Relaxed structures: Fm-3m KI(100) on I4/mmm Sr4As2O(001)

1 cell of KI(100) on 1 of Sr4As2O(001), with [01-1] along [010]; the film is strained by −2.4% and −2.4% in the plane and +0.5% along its normal. The learned potential PET-MAD placed the film on the substrate, for up to three pairs of terminations. DFT then relaxed up to 6 Å on each side of the interface, with the rest of the substrate held and the rest of the film rigid, and the same atoms of each slab alone.

The interface (6 As, 6 I, 6 K, 3 O and 12 Sr atoms), relaxed in r2SCAN+rVV10:
33
Lattice="4.8388 0 0 0 4.8388 0 0 0 56" pbc="T T F"
Sr 0.001 0.007 6.713
As 2.416 2.415 7.246
O 0 4.838 9.317
Sr 2.418 0 9.443
Sr 4.836 2.42 9.446
As 2.419 2.419 11.702
Sr 0 0 12.312
Sr 2.419 2.419 14.814
As 0 0 15.423
Sr 2.419 0 17.638
Sr 0 2.419 17.638
O 2.419 2.419 17.638
As 0 0 19.853
Sr 2.419 2.419 20.463
Sr 0 0 22.965
As 2.419 2.419 23.574
Sr 2.419 0 25.802
Sr 4.838 2.419 25.803
O 4.838 4.838 25.874
As 2.418 2.419 28.03
Sr 4.838 4.837 28.517
K 2.411 2.417 31.468
I 4.83 4.836 31.831
I 2.389 2.413 35.162
K 4.808 4.833 35.259
K 2.376 2.41 38.727
I 4.795 4.829 38.727
I 2.376 2.41 42.252
K 4.795 4.829 42.252
I 4.804 0 45.748
K 2.384 2.418 45.777
K 4.8 4.837 49.24
I 2.379 2.42 49.299

The strained slab of Fm-3m KI(100) alone (6 I and 6 K atoms), relaxed in r2SCAN+rVV10:
12
Lattice="4.8388 0 0 0 4.8388 0 0 0 30.72" pbc="T T F"
I 4.793 0 6.552
K 2.375 2.417 6.615
I 2.372 2.414 10.103
K 4.792 4.833 10.073
K 2.369 2.408 13.597
I 4.789 4.827 13.597
I 2.369 2.408 17.122
K 4.789 4.827 17.122
K 2.378 2.416 20.647
I 4.797 4.837 20.618
K 4.794 4.835 24.11
I 2.373 2.418 24.168
